Relaxed structures from a DFT study of these cases:
- octylphosphonic acid adsorbed on bare Cu(111)
- the reaction OctPO3H2 → C8H18O3P* + H* (by O-H scission; OctPO3H2 = octylphosphonic acid) on bare Cu(111)
- the reaction OctPO3H2 → C8H18O3P* + H* (by C-H scission; OctPO3H2 = octylphosphonic acid) on bare Cu(111)

They can include metastable forms and reference structures, such as a clean host or a free molecule. Learned potentials proposed many of the starting structures, and made any amorphous part.

A slab (C8Cu108H19O3P), relaxed in r2SCAN+rVV10 with the first 54 atoms held:
139
Lattice="13.0813 0 0 -6.5407 11.3288 0 0 0 30" pbc="T T F"
Cu 2.907 0 6
Cu 7.267 0 6
Cu 11.628 0 6
Cu 0.727 1.259 6
Cu 5.087 1.259 6
Cu 9.448 1.259 6
Cu -1.454 2.518 6
Cu 2.907 2.518 6
Cu 7.267 2.518 6
Cu 0.727 3.776 6
Cu 5.087 3.776 6
Cu 9.448 3.776 6
Cu -1.454 5.035 6
Cu 2.907 5.035 6
Cu 7.267 5.035 6
Cu -3.634 6.294 6
Cu 0.727 6.294 6
Cu 5.087 6.294 6
Cu -1.454 7.552 6
Cu 2.907 7.552 6
Cu 7.267 7.552 6
Cu -3.634 8.811 6
Cu 0.727 8.811 6
Cu 5.087 8.811 6
Cu -5.814 10.07 6
Cu -1.454 10.07 6
Cu 2.907 10.07 6
Cu 1.454 0 8.056
Cu 5.814 0 8.056
Cu 10.174 0 8.056
Cu -0.727 1.259 8.056
Cu 3.634 1.259 8.056
Cu 7.994 1.259 8.056
Cu 1.454 2.518 8.056
Cu 5.814 2.518 8.056
Cu 10.174 2.518 8.056
Cu -0.727 3.776 8.056
Cu 3.634 3.776 8.056
Cu 7.994 3.776 8.056
Cu -2.907 5.035 8.056
Cu 1.454 5.035 8.056
Cu 5.814 5.035 8.056
Cu -0.727 6.294 8.056
Cu 3.634 6.294 8.056
Cu 7.994 6.294 8.056
Cu -2.907 7.552 8.056
Cu 1.454 7.552 8.056
Cu 5.814 7.552 8.056
Cu -5.087 8.811 8.056
Cu -0.727 8.811 8.056
Cu 3.634 8.811 8.056
Cu -2.907 10.07 8.056
Cu 1.454 10.07 8.056
Cu 5.814 10.07 8.056
Cu 2.182 1.261 10.094
Cu 6.538 1.251 10.091
Cu 10.897 1.259 10.093
Cu 0.003 2.521 10.092
Cu 4.363 2.517 10.097
Cu 8.724 2.525 10.105
Cu -2.173 3.776 10.106
Cu 2.186 3.777 10.09
Cu 6.541 3.775 10.088
Cu -0.019 5.036 10.121
Cu 4.364 5.033 10.092
Cu 8.732 5.041 10.13
Cu -2.197 6.284 10.147
Cu 2.183 6.29 10.092
Cu 6.551 6.312 10.113
Cu -4.355 7.543 10.116
Cu -0.003 7.549 10.091
Cu 4.362 7.55 10.093
Cu -2.199 8.81 10.114
Cu 2.179 8.806 10.096
Cu 6.536 8.817 10.082
Cu -4.362 10.077 10.083
Cu -0.003 10.064 10.093
Cu 4.359 10.071 10.094
Cu -6.532 11.315 10.114
Cu -2.181 11.327 10.095
Cu 2.174 11.321 10.09
Cu 2.923 0.031 12.125
Cu 0.745 1.25 12.132
Cu 9.442 1.213 12.116
Cu 5.091 1.261 12.134
Cu -1.413 2.451 12.112
Cu 2.918 2.524 12.138
Cu 7.254 2.505 12.12
Cu 9.442 3.707 12.123
Cu 0.762 3.76 12.118
Cu 5.082 3.772 12.136
Cu 2.915 5.035 12.128
Cu 7.23 5.025 12.108
Cu 0.741 6.297 12.126
Cu 5.076 6.293 12.132
Cu 2.902 7.546 12.13
Cu -1.436 7.58 12.123
Cu 0.73 8.814 12.127
Cu 5.05 8.811 12.122
Cu -1.451 10.081 12.132
Cu 2.898 10.061 12.135
Cu 0.719 11.322 12.13
Cu 5.086 11.308 12.134
Cu -1.403 5.032 12.189
Cu 9.412 6.341 12.213
Cu 7.22 7.583 12.164
Cu -3.635 8.862 12.167
Cu -5.818 10.08 12.178
H 7.982 8.829 13.095
O 10.675 4.156 13.793
O 9.23 6.193 14.214
H 9.608 2.072 14.705
H 7.742 3.848 14.705
H 1.587 6.232 14.713
P 9.806 4.929 14.812
H -0.38 7.824 14.756
H 1.942 8.694 14.802
H 7.189 1.496 14.899
H 0.082 10.361 14.878
H 2.464 11.095 14.857
C 8.557 3.801 15.44
H 0.196 5.475 15.472
C 9.03 2.352 15.595
C 0.913 6.293 15.577
C 0.259 7.669 15.641
C 7.882 1.36 15.745
C 1.3 8.783 15.693
C 0.735 10.196 15.749
C 1.838 11.248 15.75
H -1.817 6.024 15.974
O -2.405 5.267 16.1
H 9.719 2.27 16.442
H 8.162 4.21 16.374
H 1.511 6.1 16.471
H -0.397 7.747 16.519
H 1.962 8.617 16.552
H 0.099 10.314 16.635
H 2.5 11.088 16.61
H 7.305 1.57 16.653

A slab (C8Cu108H19O3P), relaxed in r2SCAN+rVV10 with the first 54 atoms held:
139
Lattice="13.0813 0 0 -6.5407 11.3288 0 0 0 30" pbc="T T F"
Cu 2.907 0 6
Cu 7.267 0 6
Cu 11.628 0 6
Cu 0.727 1.259 6
Cu 5.087 1.259 6
Cu 9.448 1.259 6
Cu -1.454 2.518 6
Cu 2.907 2.518 6
Cu 7.267 2.518 6
Cu 0.727 3.776 6
Cu 5.087 3.776 6
Cu 9.448 3.776 6
Cu -1.454 5.035 6
Cu 2.907 5.035 6
Cu 7.267 5.035 6
Cu -3.634 6.294 6
Cu 0.727 6.294 6
Cu 5.087 6.294 6
Cu -1.454 7.552 6
Cu 2.907 7.552 6
Cu 7.267 7.552 6
Cu -3.634 8.811 6
Cu 0.727 8.811 6
Cu 5.087 8.811 6
Cu -5.814 10.07 6
Cu -1.454 10.07 6
Cu 2.907 10.07 6
Cu 1.454 0 8.056
Cu 5.814 0 8.056
Cu 10.174 0 8.056
Cu -0.727 1.259 8.056
Cu 3.634 1.259 8.056
Cu 7.994 1.259 8.056
Cu 1.454 2.518 8.056
Cu 5.814 2.518 8.056
Cu 10.174 2.518 8.056
Cu -0.727 3.776 8.056
Cu 3.634 3.776 8.056
Cu 7.994 3.776 8.056
Cu -2.907 5.035 8.056
Cu 1.454 5.035 8.056
Cu 5.814 5.035 8.056
Cu -0.727 6.294 8.056
Cu 3.634 6.294 8.056
Cu 7.994 6.294 8.056
Cu -2.907 7.552 8.056
Cu 1.454 7.552 8.056
Cu 5.814 7.552 8.056
Cu -5.087 8.811 8.056
Cu -0.727 8.811 8.056
Cu 3.634 8.811 8.056
Cu -2.907 10.07 8.056
Cu 1.454 10.07 8.056
Cu 5.814 10.07 8.056
Cu 4.377 0.016 10.108
Cu 8.719 0 10.086
Cu 10.909 1.24 10.11
Cu 2.182 1.253 10.1
Cu 6.543 1.262 10.086
Cu 0 2.507 10.104
Cu 4.329 2.514 10.129
Cu 8.7 2.523 10.105
Cu 2.185 3.765 10.108
Cu 6.542 3.774 10.088
Cu 10.895 3.779 10.079
Cu 0.002 5.027 10.101
Cu 4.371 5.017 10.112
Cu 8.72 5.034 10.097
Cu -2.183 6.296 10.094
Cu 2.178 6.29 10.091
Cu 6.54 6.291 10.094
Cu -0.003 7.556 10.092
Cu 4.358 7.552 10.089
Cu 8.72 7.551 10.097
Cu -2.182 8.81 10.093
Cu 2.181 8.808 10.089
Cu 6.538 8.808 10.091
Cu -4.362 10.066 10.083
Cu 0.001 10.069 10.093
Cu 4.375 10.087 10.127
Cu 0 0.018 10.163
Cu 9.415 1.266 12.1
Cu 11.59 2.544 12.094
Cu 0.698 3.804 12.125
Cu 9.435 3.775 12.138
Cu -1.472 5.043 12.129
Cu 2.92 5.052 12.107
Cu 7.276 5.051 12.124
Cu -3.631 6.292 12.136
Cu 0.724 6.303 12.123
Cu 5.095 6.292 12.128
Cu 7.272 7.546 12.135
Cu -1.451 7.551 12.134
Cu 2.91 7.557 12.122
Cu -3.623 8.791 12.136
Cu 0.729 8.8 12.137
Cu 5.092 8.789 12.119
Cu -5.788 10.036 12.112
Cu -1.44 10.057 12.132
Cu 2.895 10.064 12.11
Cu -3.605 11.278 12.09
Cu 0.735 11.303 12.12
Cu 5.098 1.245 12.171
Cu 0.761 1.284 12.194
Cu 2.851 2.504 12.245
Cu 7.263 2.518 12.194
Cu 5.092 3.772 12.167
Cu 11.625 0.007 12.257
H 5.792 2.509 13.114
C 1.774 2.104 14.031
H 1.093 1.247 14.199
H 2.953 4.482 14.2
O 11.866 0.144 14.295
H 10.09 2.2 14.329
H 2.732 1.746 14.436
H 0.422 3.795 14.357
H 3.562 6.681 14.744
C 1.281 3.306 14.85
H 1.106 6.048 14.778
H 4.176 8.994 14.811
H 2.384 10.766 14.803
H 1.748 8.382 14.929
C 2.356 4.347 15.125
O 10.285 1.933 15.258
P 10.917 0.493 15.396
C 1.828 5.712 15.54
C 2.938 6.75 15.649
C 3.575 9.193 15.709
C 3.072 10.636 15.651
H 0.877 2.955 15.814
C 2.435 8.183 15.764
H 3.072 3.963 15.862
H 1.269 5.642 16.48
H 3.6 6.51 16.489
H 4.244 9.062 16.565
H 2.523 10.923 16.554
H 1.852 8.315 16.683
O 11.634 0.546 16.808
H 12.471 1.025 16.79
